Relaxed structures: MgS/MgS0.25Se0.75 on GaAs(110)

Each layer is strained to the substrate's lattice, and an alloy is one quasirandom cell.

Bulk MgS0.25Se0.75, strained in its (110) plane (16 Mg, 4 S and 12 Se atoms), relaxed in r2SCAN+rVV10:
32
Lattice="7.9917 0 0 0 11.302 0 0 0 8.5892" pbc="T T T"
Mg 0.058 0.03 1.143
S 1.986 4.201 1.093
Se 6.003 4.183 1.069
Mg 0.058 5.676 1.083
Mg 3.936 5.652 1.084
S 1.981 9.852 1.084
Se 6.009 9.853 1.076
Mg 3.936 11.274 1.09
S 0.032 1.37 3.193
Se 3.963 1.362 3.21
Mg 6.052 2.793 3.205
Mg 1.941 2.879 3.153
Se 0.035 7.034 3.225
Se 3.956 7.027 3.222
Mg 5.99 8.503 3.21
Mg 1.998 8.622 3.213
Mg 0.072 0.076 5.277
S 1.984 9.875 5.339
Se 6.01 9.884 5.344
Mg 3.93 0.02 5.372
Se 1.988 4.145 5.374
Se 6.005 4.16 5.356
Mg 0.009 5.704 5.384
Mg 3.991 5.68 5.38
Se 0.036 1.317 7.524
Se 3.961 1.335 7.542
Mg 5.999 2.812 7.51
Se 0.044 7.054 7.53
Se 3.952 7.05 7.528
Mg 5.997 8.527 7.5
Mg 1.995 8.671 7.5
Mg 1.994 2.91 7.611

A superlattice of the two layers (64 Mg, 40 S and 24 Se atoms), relaxed in r2SCAN:
128
Lattice="7.9917 0 0 0 11.302 0 0 0 33.1263" pbc="T T T"
S 1.999 4.229 1.012
S 5.993 4.227 0.992
Mg 0 5.629 1.026
Mg 3.996 5.635 1.014
S 1.998 9.864 0.984
S 5.994 9.868 1.023
Mg 0.001 11.261 1.033
Mg 3.995 11.258 1.052
S 3.996 1.398 3.017
S 7.991 1.396 3.006
Mg 1.998 2.802 3.001
Mg 5.993 2.807 2.989
S 0 7.041 3.014
S 3.996 7.041 3.008
Mg 1.997 8.446 2.981
Mg 5.994 8.445 3.006
S 1.998 4.215 4.998
S 5.994 4.216 4.992
Mg 0 5.626 5.006
Mg 3.995 5.627 5.003
S 1.997 9.864 4.984
S 5.994 9.868 4.997
Mg 0.001 11.28 5
Mg 3.995 11.278 5.005
S 0.001 1.39 6.998
S 3.995 1.392 6.998
Mg 1.998 2.804 6.996
Mg 5.994 2.802 6.989
S 0.001 7.044 6.997
S 3.995 7.044 6.997
Mg 1.998 8.458 6.99
Mg 5.994 8.454 6.992
S 1.998 4.216 8.994
S 5.994 4.218 8.985
Mg 0.001 5.629 8.992
Mg 3.995 5.63 8.994
S 1.997 9.866 8.994
S 5.994 9.871 8.985
Mg 0.001 11.281 8.997
Mg 3.995 11.279 8.991
S 3.996 1.39 10.986
S 7.991 1.388 10.999
Mg 1.997 2.8 10.99
Mg 5.994 2.804 10.98
S -0.001 7.043 10.987
S 3.996 7.043 10.992
Mg 1.997 8.453 10.995
Mg 5.994 8.455 10.977
S 1.999 4.219 12.984
S 5.993 4.219 12.975
Mg 0.004 5.626 12.981
Mg 3.991 5.631 12.991
S 1.998 9.862 12.999
S 5.994 9.865 12.972
Mg 0.005 11.274 13
Mg 3.991 11.273 12.977
Mg 5.997 2.759 14.937
Mg 5.996 8.411 14.937
S 0.024 1.392 14.993
S 3.973 1.396 14.96
Mg 1.996 2.825 14.986
S 0.023 7.043 14.973
S 3.971 7.043 14.992
Mg 1.994 8.484 15.02
Mg 3.934 0.023 16.97
S 1.988 4.201 17.016
Se 6.002 4.194 17.038
Mg 0.06 5.68 16.99
Mg 3.934 5.662 17.006
S 1.982 9.888 17.046
Se 6.01 9.888 17.008
Mg 0.061 0.08 17.054
S 0.035 1.381 19.135
Se 3.962 1.37 19.127
Mg 1.942 2.893 19.085
Se 0.041 7.059 19.135
Se 3.955 7.057 19.14
Mg 5.992 8.532 19.149
Mg 6.051 2.795 19.163
Mg 2 8.661 19.173
Mg 0.075 0.092 21.225
Mg 3.927 0.032 21.289
Se 1.991 4.172 21.293
Se 6.001 4.191 21.296
Mg 0.013 5.727 21.297
Mg 3.982 5.714 21.297
S 1.983 9.896 21.296
Se 6.012 9.904 21.288
Mg 6 8.549 23.446
Mg 1.986 8.683 23.445
Se 0.033 1.347 23.456
Se 3.963 1.363 23.458
Mg 6.002 2.843 23.453
Mg 1.99 2.933 23.519
Se 0.04 7.067 23.453
Se 3.953 7.075 23.453
Mg 3.936 0.001 25.598
S 1.989 4.214 25.598
Se 6.002 4.201 25.604
Mg 0.06 5.685 25.589
Mg 3.935 5.669 25.589
S 1.982 9.881 25.603
Se 6.011 9.88 25.609
Mg 0.062 0.061 25.658
S 0.035 1.389 27.712
Se 3.963 1.379 27.724
Mg 6.051 2.801 27.735
Mg 1.942 2.896 27.662
Se 0.042 7.057 27.729
Se 3.955 7.055 27.723
Mg 5.993 8.521 27.746
Mg 2 8.654 27.732
Mg 0.068 0.096 29.796
Mg 3.933 0.037 29.882
Se 1.989 4.172 29.873
Se 6.002 4.185 29.879
Mg 0.008 5.727 29.89
Mg 3.988 5.708 29.874
S 1.983 9.902 29.851
Se 6.013 9.902 29.881
Se 0.009 1.354 32.023
Se 0.017 7.069 32.044
Se 3.978 7.073 32.022
Mg 1.992 8.654 31.979
Se 3.987 1.362 32.057
Mg 1.994 2.911 32.091
Mg 5.998 2.89 32.073
Mg 5.997 8.59 32.071
